Relaxed structures: Fm-3m NdTe(100) on P63/mmc Ru(0001)

5 cells of NdTe(100) on 15 of Ru(0001), with [031] along [7-5-20]; the film is strained by −1.1% and −4.8% in the plane and +0.6% along its normal. The learned potential PET-MAD placed the film on the substrate, for up to three pairs of terminations. DFT then relaxed up to 6 Å on each side of the interface, with the rest of the substrate held and the rest of the film rigid, and the same atoms of each slab alone.

The interface (20 Nd, 90 Ru and 20 Te atoms), relaxed in r2SCAN+rVV10:
130
Lattice="-2.6992 9.3502 0 -9.4471 -2.3375 0 0 0 38.4" pbc="T T F"
Ru -9.446 -0.78 7.51
Ru -6.747 -0.78 7.51
Ru -4.048 -0.78 7.51
Ru -8.097 1.557 7.51
Ru -5.397 1.557 7.51
Ru -2.698 1.557 7.51
Ru -9.446 3.895 7.51
Ru -6.747 3.895 7.51
Ru -4.048 3.895 7.51
Ru -1.349 3.895 7.51
Ru -10.796 6.232 7.51
Ru -8.097 6.232 7.51
Ru -5.397 6.232 7.51
Ru -2.698 6.232 7.51
Ru -4.048 8.57 7.51
Ru -8.097 -1.558 9.562
Ru -9.447 0.78 9.562
Ru -6.748 0.78 9.562
Ru -4.049 0.779 9.562
Ru -1.349 0.78 9.562
Ru -10.796 3.117 9.562
Ru -8.097 3.117 9.562
Ru -5.398 3.117 9.562
Ru -2.699 3.117 9.562
Ru -9.447 5.455 9.562
Ru -6.748 5.455 9.562
Ru -4.049 5.455 9.562
Ru -8.097 7.792 9.562
Ru -5.398 7.792 9.562
Ru -2.699 7.792 9.562
Ru -9.448 -0.78 11.714
Ru -6.749 -0.78 11.714
Ru -4.049 -0.78 11.714
Ru -8.098 1.557 11.714
Ru -5.399 1.557 11.714
Ru -2.7 1.557 11.714
Ru -9.448 3.895 11.714
Ru -6.749 3.895 11.714
Ru -4.049 3.895 11.714
Ru -1.35 3.895 11.714
Ru -10.797 6.232 11.714
Ru -8.098 6.232 11.714
Ru -5.399 6.232 11.714
Ru -2.7 6.232 11.714
Ru -4.049 8.57 11.714
Ru -8.095 -1.552 13.861
Ru -9.44 0.774 13.874
Ru -6.74 0.777 13.867
Ru -4.045 0.786 13.867
Ru -1.344 0.785 13.861
Ru -10.784 3.114 13.867
Ru -8.097 3.111 13.862
Ru -5.387 3.109 13.873
Ru -2.696 3.112 13.863
Ru -9.441 5.439 13.86
Ru -4.047 5.443 13.864
Ru -6.739 5.453 13.853
Ru -8.096 7.799 13.857
Ru -5.393 7.785 13.857
Ru -2.696 7.794 13.857
Ru -8.099 6.232 15.941
Ru -2.704 6.233 15.943
Ru -9.457 -0.791 15.976
Ru -6.751 -0.778 16.01
Ru -4.053 -0.779 15.957
Ru -8.102 1.567 16.004
Ru -5.397 1.552 15.997
Ru -2.7 1.56 16.012
Ru -9.448 3.887 16.018
Ru -6.753 3.901 15.96
Ru -4.056 3.896 16.008
Ru -1.35 3.906 15.987
Ru -10.786 6.242 15.973
Ru -5.399 6.229 15.996
Ru -4.062 8.579 15.973
Ru -2.695 7.794 17.945
Ru -2.701 3.11 18.043
Ru -6.757 5.452 17.992
Ru -8.079 7.782 18.01
Ru -8.091 -1.582 18.081
Ru -9.456 0.79 18.055
Ru -6.746 0.767 18.08
Ru -4.061 0.756 18.058
Ru -1.355 0.757 18.091
Ru -10.78 3.117 18.078
Ru -8.111 3.116 18.055
Ru -5.384 3.118 18.093
Ru -9.442 5.468 18.087
Ru -4.065 5.457 18.075
Ru -5.396 7.783 18.082
Te -9.414 -0.794 20.418
Te -6.153 2 20.505
Te -2.864 4.797 20.461
Nd -6.313 -1.033 20.694
Nd -3.065 1.763 20.725
Nd -9.232 2.228 20.749
Nd -5.975 5.025 20.692
Nd -2.788 7.851 20.665
Te -5.903 8.068 20.708
Te -9.106 5.268 20.755
Nd -9.381 -0.801 23.568
Nd -6.156 2 23.64
Nd -2.922 4.803 23.602
Nd -9.123 5.267 23.811
Nd -5.874 8.076 23.781
Te -6.289 -1.031 23.973
Te -3.041 1.778 23.974
Te -9.265 2.213 23.984
Te -6.013 5.031 23.974
Te -2.776 7.847 23.98
Te -9.39 -0.804 26.955
Te -6.151 2.001 26.955
Te -2.912 4.806 26.955
Te -9.12 5.274 26.955
Te -5.881 8.079 26.955
Nd -6.286 -1.038 27.224
Nd -3.047 1.767 27.224
Nd -9.255 2.235 27.224
Nd -6.016 5.04 27.224
Nd -2.777 7.845 27.224
Nd -9.396 -0.797 30.063
Nd -6.157 2.008 30.063
Nd -2.918 4.813 30.063
Nd -9.126 5.28 30.063
Nd -5.887 8.085 30.063
Te -6.291 -1.032 30.642
Te -3.052 1.773 30.642
Te -9.26 2.241 30.642
Te -6.021 5.046 30.642
Te -2.782 7.851 30.642

The strained slab of Fm-3m NdTe(100) alone (20 Nd and 20 Te atoms), relaxed in r2SCAN+rVV10:
40
Lattice="-2.6992 9.3502 0 -9.4471 -2.3375 0 0 0 24" pbc="T T F"
Te -9.424 -0.782 6.732
Te -6.185 2.023 6.732
Te -2.946 4.828 6.732
Te -9.154 5.295 6.732
Te -5.915 8.1 6.732
Nd -6.32 -1.016 7.469
Nd -3.081 1.789 7.469
Nd -9.289 2.256 7.469
Nd -6.05 5.061 7.469
Nd -2.811 7.867 7.469
Nd -9.423 -0.783 9.958
Nd -6.184 2.022 9.958
Nd -2.945 4.827 9.958
Nd -9.153 5.295 9.958
Nd -5.915 8.1 9.958
Te -6.319 -1.017 10.589
Te -3.08 1.788 10.589
Te -9.289 2.256 10.589
Te -6.05 5.061 10.589
Te -2.811 7.866 10.589
Te -9.422 -0.785 13.514
Te -6.183 2.02 13.514
Te -2.944 4.825 13.514
Te -9.152 5.292 13.514
Te -5.913 8.097 13.514
Nd -6.319 -1.019 13.783
Nd -3.08 1.786 13.783
Nd -9.288 2.253 13.783
Nd -6.049 5.059 13.783
Nd -2.81 7.864 13.783
Nd -9.428 -0.778 16.622
Nd -6.189 2.027 16.622
Nd -2.95 4.832 16.622
Nd -9.158 5.299 16.622
Nd -5.919 8.104 16.622
Te -6.324 -1.013 17.201
Te -3.085 1.792 17.201
Te -9.293 2.26 17.201
Te -6.054 5.065 17.201
Te -2.815 7.87 17.201
